Relaxed structures: Fm-3m SrO(100) on Pm-3m BaSnO3(100)

5 cells of SrO(100) on 4 of BaSnO3(100), with [031] along [010]; the film is strained by +1.3% and +1.3% in the plane and −0.4% along its normal. The learned potential PET-MAD placed the film on the substrate, for up to three pairs of terminations. DFT then relaxed up to 6 Å on each side of the interface, with the rest of the substrate held and the rest of the film rigid, and the same atoms of each slab alone.

The interface (20 Ba, 95 O, 20 Sn and 35 Sr atoms), relaxed in r2SCAN+rVV10:
170
Lattice="8.2465 0 0 0 8.2465 0 0 0 50.4" pbc="T T F"
O 2.059 2.06 7.057
O 6.182 2.06 7.057
O 2.059 6.183 7.057
O 6.182 6.183 7.057
Ba 0.001 4.122 7.181
Ba 4.125 4.122 7.181
Ba 0.001 8.245 7.181
Ba 4.125 8.245 7.181
O 0 2.06 9.117
Sn 2.061 2.059 9.096
O 4.123 2.06 9.117
Sn 6.184 2.059 9.096
O 2.062 4.122 9.118
O 6.185 4.122 9.118
O 0 6.183 9.117
Sn 2.061 6.183 9.096
O 4.123 6.183 9.117
Sn 6.184 6.183 9.096
O 2.062 8.245 9.118
O 6.185 8.245 9.118
O 2.061 2.062 11.167
O 6.184 2.062 11.167
Ba 4.121 4.12 11.196
Ba 8.244 4.12 11.196
O 2.061 6.185 11.167
O 6.184 6.185 11.167
Ba 4.121 8.244 11.196
Ba 8.244 8.244 11.196
O 2.062 0 13.23
O 6.185 0 13.23
O 0 2.062 13.23
Sn 2.062 2.062 13.23
O 4.123 2.062 13.23
Sn 6.185 2.062 13.23
O 2.062 4.123 13.23
O 6.185 4.123 13.23
O 0 6.185 13.23
Sn 2.062 6.185 13.23
O 4.123 6.185 13.23
Sn 6.185 6.185 13.23
Ba 0 0 15.292
Ba 4.123 0 15.292
O 2.062 2.062 15.292
O 6.185 2.062 15.292
Ba 0 4.123 15.292
Ba 4.123 4.123 15.292
O 2.062 6.185 15.292
O 6.185 6.185 15.292
O 2.062 0 17.353
O 6.185 0 17.353
O 0 2.062 17.353
Sn 2.062 2.062 17.353
O 4.123 2.062 17.353
Sn 6.185 2.062 17.353
O 2.062 4.123 17.353
O 6.185 4.123 17.353
O 0 6.185 17.353
Sn 2.062 6.185 17.353
O 4.123 6.185 17.353
Sn 6.185 6.185 17.353
Ba 0 0 19.415
Ba 4.123 0 19.415
O 2.062 2.062 19.415
O 6.185 2.062 19.415
Ba 0 4.123 19.415
Ba 4.123 4.123 19.415
O 2.062 6.185 19.415
O 6.185 6.185 19.415
O 6.188 0.014 21.486
Sn 2.042 2.059 21.472
O 4.111 2.066 21.487
Sn 6.182 2.082 21.472
O 8.233 2.057 21.455
O 2.065 4.11 21.455
O 6.183 4.138 21.455
O 0.015 6.19 21.455
Sn 2.066 6.166 21.472
O 4.137 6.181 21.486
Sn 6.205 6.189 21.472
O 2.061 8.234 21.487
Ba 0 0.002 23.537
Ba 4.123 0 23.459
O 1.94 2.056 23.532
O 6.179 2.184 23.533
Ba 4.123 4.123 23.535
O 2.071 6.065 23.533
O 6.305 6.194 23.532
Ba 0 4.125 23.611
O 6.098 0.115 25.45
O 4.012 1.964 25.448
O 4.237 6.284 25.452
O 2.149 8.134 25.452
Sn 1.973 1.909 25.58
Sn 6.031 2.154 25.579
Sn 2.217 6.096 25.579
Sn 6.276 6.341 25.578
O 8.149 2.025 25.667
O 2.111 4.027 25.667
O 6.139 4.224 25.666
O 0.099 6.224 25.666
Sr 4.124 0.003 27.278
O 1.991 1.445 27.748
O 5.565 2.135 27.747
O 2.683 6.117 27.75
O 6.255 6.809 27.749
Sr 7.852 1.722 28.074
Sr 2.405 3.734 28.075
Sr 5.832 4.522 28.072
Sr 0.395 6.544 28.07
O 8.244 4.131 28.398
Sr 1.748 0.859 30.547
Sr 4.974 2.38 30.546
Sr 3.27 5.88 30.544
Sr 6.495 7.4 30.544
O 7.471 1.575 30.596
O 2.552 3.355 30.596
O 5.688 4.903 30.596
O 0.772 6.686 30.595
O 4.122 0.006 30.654
Sr 8.245 4.133 30.708
Sr 4.122 0.007 33.132
O 1.648 0.832 33.132
Sr 7.42 1.656 33.132
O 4.946 2.481 33.132
Sr 2.472 3.305 33.132
O 8.245 4.13 33.132
Sr 5.771 4.955 33.132
O 3.297 5.779 33.132
Sr 0.823 6.604 33.132
O 6.596 7.429 33.132
O 4.122 0.007 35.695
Sr 1.648 0.832 35.695
O 7.42 1.656 35.695
Sr 4.946 2.481 35.695
O 2.472 3.305 35.695
Sr 8.245 4.13 35.695
O 5.771 4.955 35.695
Sr 3.297 5.779 35.695
O 0.823 6.604 35.695
Sr 6.596 7.429 35.695
Sr 4.122 0.007 38.258
O 1.648 0.832 38.258
Sr 7.42 1.656 38.258
O 4.946 2.481 38.258
Sr 2.472 3.305 38.258
O 8.245 4.13 38.258
Sr 5.771 4.955 38.258
O 3.297 5.779 38.258
Sr 0.823 6.604 38.258
O 6.596 7.429 38.258
O 4.118 0.006 40.824
Sr 1.649 0.833 40.822
O 7.417 1.655 40.824
Sr 4.947 2.482 40.822
O 2.469 3.304 40.824
Sr -0.001 4.131 40.822
O 5.767 4.954 40.824
Sr 3.298 5.78 40.822
O 0.82 6.603 40.824
Sr 6.596 7.43 40.822
O 1.646 0.824 43.288
O 4.944 2.474 43.288
O 8.243 4.123 43.288
O 3.295 5.772 43.288
O 6.594 7.421 43.288
Sr 4.12 0.005 43.35
Sr 7.419 1.654 43.35
Sr 2.471 3.304 43.35
Sr 5.769 4.953 43.35
Sr 0.822 6.602 43.35

The strained slab of Fm-3m SrO(100) alone (35 O and 35 Sr atoms), relaxed in r2SCAN+rVV10:
70
Lattice="8.2465 0 0 0 8.2465 0 0 0 28.8" pbc="T T F"
Sr 4.122 0.008 6.756
O 1.648 0.831 6.811
Sr 7.42 1.658 6.756
O 4.947 2.48 6.811
Sr 2.473 3.307 6.756
O 8.245 4.129 6.811
Sr 5.771 4.956 6.756
O 3.297 5.779 6.811
Sr 0.823 6.606 6.756
O 6.596 7.428 6.811
O 4.122 0.009 9.257
Sr 1.648 0.833 9.283
O 7.42 1.658 9.257
Sr 4.947 2.483 9.283
O 2.472 3.307 9.257
Sr 8.245 4.132 9.283
O 5.771 4.957 9.257
Sr 3.297 5.781 9.283
O 0.823 6.606 9.257
Sr 6.596 7.431 9.283
Sr 4.123 0.009 11.837
O 1.649 0.834 11.837
Sr 7.421 1.659 11.837
O 4.947 2.483 11.837
Sr 2.474 3.308 11.837
O 0 4.133 11.837
Sr 5.772 4.957 11.837
O 3.298 5.782 11.837
Sr 0.824 6.607 11.837
O 6.597 7.431 11.837
O 4.123 0.009 14.4
Sr 1.649 0.834 14.4
O 7.421 1.659 14.4
Sr 4.947 2.483 14.4
O 2.474 3.308 14.4
Sr 0 4.133 14.4
O 5.772 4.957 14.4
Sr 3.298 5.782 14.4
O 0.824 6.607 14.4
Sr 6.597 7.431 14.4
Sr 4.123 0.009 16.963
O 1.649 0.834 16.963
Sr 7.421 1.659 16.963
O 4.947 2.483 16.963
Sr 2.474 3.308 16.963
O 0 4.133 16.963
Sr 5.772 4.957 16.963
O 3.298 5.782 16.963
Sr 0.824 6.607 16.963
O 6.597 7.431 16.963
O 4.119 0.008 19.53
Sr 1.65 0.835 19.528
O 7.418 1.657 19.53
Sr 4.948 2.484 19.528
O 2.47 3.307 19.53
Sr 0 4.134 19.528
O 5.769 4.956 19.53
Sr 3.299 5.783 19.528
O 0.821 6.605 19.53
Sr 6.598 7.432 19.528
O 1.647 0.827 21.994
O 4.946 2.476 21.994
O 8.244 4.125 21.994
O 3.296 5.775 21.994
O 6.595 7.424 21.994
Sr 4.121 0.007 22.056
Sr 7.42 1.657 22.056
Sr 2.472 3.306 22.056
Sr 5.771 4.955 22.056
Sr 0.823 6.604 22.056

The interface (20 Ba, 95 O, 20 Sn and 35 Sr atoms), relaxed in r2SCAN+rVV10:
170
Lattice="8.2465 0 0 0 8.2465 0 0 0 50.4" pbc="T T F"
Sn 2.06 2.06 6.931
O 4.122 2.059 6.912
Sn 6.183 2.06 6.931
O 8.245 2.059 6.912
O 2.064 4.122 6.912
O 6.187 4.122 6.912
Sn 2.06 6.184 6.931
O 4.122 6.182 6.912
Sn 6.183 6.184 6.931
O 8.245 6.182 6.912
O 2.064 8.245 6.912
O 6.187 8.245 6.912
Ba 4.122 4.12 8.903
Ba 8.245 4.12 8.903
Ba 4.122 8.243 8.903
Ba 8.245 8.243 8.903
O 2.062 2.061 8.957
O 6.185 2.061 8.957
O 2.062 6.184 8.957
O 6.185 6.184 8.957
O 0.001 2.061 11.013
Sn 2.062 2.06 11.019
O 4.124 2.061 11.013
Sn 6.186 2.06 11.019
O 2.064 4.122 11.013
O 6.187 4.122 11.013
O 0.001 6.184 11.013
Sn 2.062 6.183 11.019
O 4.124 6.184 11.013
Sn 6.186 6.183 11.019
O 2.064 8.245 11.013
O 6.187 8.245 11.013
Ba 0 0 13.073
Ba 4.123 0 13.073
O 2.062 2.062 13.073
O 6.185 2.062 13.073
Ba 0 4.123 13.073
Ba 4.123 4.123 13.073
O 2.062 6.185 13.073
O 6.185 6.185 13.073
O 2.062 0 15.135
O 6.185 0 15.135
O 0 2.062 15.135
Sn 2.062 2.062 15.135
O 4.123 2.062 15.135
Sn 6.185 2.062 15.135
O 2.062 4.123 15.135
O 6.185 4.123 15.135
O 0 6.185 15.135
Sn 2.062 6.185 15.135
O 4.123 6.185 15.135
Sn 6.185 6.185 15.135
Ba 0 0 17.197
Ba 4.123 0 17.197
O 2.062 2.062 17.197
O 6.185 2.062 17.197
Ba 0 4.123 17.197
Ba 4.123 4.123 17.197
O 2.062 6.185 17.197
O 6.185 6.185 17.197
O 2.062 0 19.258
O 6.185 0 19.258
O 0 2.062 19.258
Sn 2.062 2.062 19.258
O 4.123 2.062 19.258
Sn 6.185 2.062 19.258
O 2.062 4.123 19.258
O 6.185 4.123 19.258
O 0 6.185 19.258
Sn 2.062 6.185 19.258
O 4.123 6.185 19.258
Sn 6.185 6.185 19.258
O 2.032 2.066 21.317
O 6.189 2.09 21.317
Ba 0 4.125 21.293
Ba 4.124 4.125 21.294
O 2.058 6.156 21.318
O 6.213 6.182 21.318
Ba 4.122 8.245 21.294
Ba 8.245 8.244 21.293
O 6.21 0.025 23.314
O 4.099 2.086 23.315
O 4.145 6.159 23.311
O 2.031 8.225 23.313
Sn 2.048 2.032 23.392
Sn 6.155 2.073 23.393
O 8.223 2.079 23.408
O 2.038 4.099 23.406
O 6.199 4.144 23.4
O 0.021 6.165 23.399
Sn 2.089 6.173 23.396
Sn 6.193 6.212 23.397
Ba 8.196 4.118 25.235
Ba 4.062 4.092 25.296
Ba 0.028 8.245 25.288
Ba 4.152 8.244 25.31
O 2.047 1.923 25.438
O 6.047 2.103 25.44
O 2.21 6.162 25.436
O 6.231 6.335 25.437
O 4.241 0.036 28.064
Sr 1.838 1.118 28.089
Sr 5.326 2.455 28.094
Sr 3.177 5.911 28.119
Sr 6.634 7.217 28.126
O 2.642 3.491 28.238
O 7.7 1.744 28.254
O 5.978 4.842 28.287
O 0.808 6.661 28.279
Sr 0.159 4.188 28.463
Sr 4.25 0.058 30.685
O 1.818 0.921 30.693
Sr 7.568 1.644 30.729
O 5.116 2.484 30.699
Sr 2.678 3.362 30.73
Sr 5.844 4.978 30.738
O 3.392 5.865 30.684
Sr 0.938 6.723 30.741
O 6.683 7.441 30.692
O 0.145 4.178 30.792
O 4.256 0.054 33.28
Sr 1.782 0.879 33.28
O 7.555 1.704 33.28
Sr 5.081 2.528 33.28
O 2.607 3.353 33.28
Sr 0.133 4.178 33.28
O 5.906 5.002 33.28
Sr 3.432 5.827 33.28
O 0.958 6.652 33.28
Sr 6.73 7.476 33.28
Sr 4.256 0.054 35.843
O 1.782 0.879 35.843
Sr 7.555 1.704 35.843
O 5.081 2.528 35.843
Sr 2.607 3.353 35.843
O 0.133 4.178 35.843
Sr 5.906 5.002 35.843
O 3.432 5.827 35.843
Sr 0.958 6.652 35.843
O 6.73 7.476 35.843
O 4.256 0.054 38.407
Sr 1.782 0.879 38.407
O 7.555 1.704 38.407
Sr 5.081 2.528 38.407
O 2.607 3.353 38.407
Sr 0.133 4.178 38.407
O 5.906 5.002 38.407
Sr 3.432 5.827 38.407
O 0.958 6.652 38.407
Sr 6.73 7.476 38.407
Sr 4.257 0.055 40.971
O 1.779 0.878 40.973
Sr 7.556 1.705 40.971
O 5.077 2.527 40.973
Sr 2.608 3.354 40.971
O 0.13 4.176 40.973
Sr 5.906 5.003 40.971
O 3.428 5.826 40.973
Sr 0.959 6.653 40.971
O 6.727 7.475 40.973
O 4.255 0.047 43.437
O 7.553 1.696 43.437
O 2.605 3.346 43.437
O 5.904 4.995 43.437
O 0.956 6.644 43.437
Sr 1.781 0.877 43.499
Sr 5.079 2.526 43.499
Sr 0.132 4.176 43.499
Sr 3.43 5.825 43.499
Sr 6.729 7.474 43.499
